Relaxed point defects in CuAu3Ti4 (Pmm2)

Each is one defect in a periodic cell, named by the atoms that it adds and removes. Nearby atoms may have rearranged, and its site needn't be the most stable one. Unless it was free, the lattice is the bulk crystal's, which may come from another functional.

One Cu vacancy (Au24Cu7Ti32, net moment 1.4 μB), relaxed in r2SCAN:
63
Lattice="0 0 -9.8094 9.1171 -5.8048 4.9047 18.2342 -23.219 0" pbc="T T T"
Au 2.283 -2.901 -8.951
Au 11.397 -14.512 -8.942
Ti 18.234 -21.795 -8.285
Ti 13.687 -16.023 -8.27
Ti 9.117 -10.223 -8.268
Ti 4.547 -4.414 -8.27
Ti 20.492 -24.637 -6.458
Ti 15.942 -18.809 -6.487
Ti 11.399 -13.007 -6.484
Ti 6.851 -7.199 -6.484
Au 18.234 -20.247 -5.815
Au 13.673 -14.517 -5.804
Cu 9.117 -11.61 -5.789
Au 9.117 -8.693 -5.82
Cu 4.574 -5.805 -5.769
Au 4.561 -2.908 -5.804
Au 11.394 -11.61 -4.152
Au 20.548 -23.219 -4.139
Au 15.95 -17.414 -4.149
Au 6.863 -5.805 -4.12
Au 25.068 -26.122 -4.046
Au 11.4 -14.513 -4.046
Au 15.954 -14.511 -4.037
Au 2.28 -2.902 -4.037
Ti 22.804 -24.61 -3.365
Ti 18.234 -21.859 -3.446
Ti 18.234 -18.801 -3.363
Ti 13.664 -13.001 -3.365
Ti 9.117 -10.232 -3.388
Ti 9.117 -7.229 -3.38
Ti 13.665 -16.033 -3.349
Ti 4.569 -4.424 -3.349
Ti 20.5 -24.613 -1.579
Ti 20.5 -21.825 -1.579
Ti 15.952 -18.812 -1.579
Ti 15.952 -16.016 -1.579
Ti 11.409 -13.004 -1.582
Ti 11.409 -10.215 -1.582
Ti 6.86 -7.222 -1.553
Ti 6.86 -4.387 -1.553
Au 22.79 -26.116 -0.899
Cu 22.777 -23.219 -0.864
Au 18.234 -20.331 -0.916
Cu 13.677 -17.414 -0.873
Au 13.678 -14.506 -0.899
Cu 9.117 -11.61 -0.881
Au 9.117 -8.777 -0.91
Cu 0 0 -0.889
Au 20.488 -23.219 0.784
Au 15.957 -17.414 0.753
Au 11.401 -11.61 0.756
Au 6.804 -5.805 0.766
Au 25.071 -26.122 0.867
Au 15.951 -14.511 0.858
Ti 18.234 -18.791 1.517
Ti 9.117 -7.165 1.459
Ti 22.782 -24.6 1.555
Ti 13.686 -12.991 1.555
Ti 15.942 -16.019 3.323
Ti 11.399 -10.212 3.325
Ti 6.851 -4.411 3.325
Ti 20.492 -21.801 3.352
Cu 13.675 -11.61 4.032
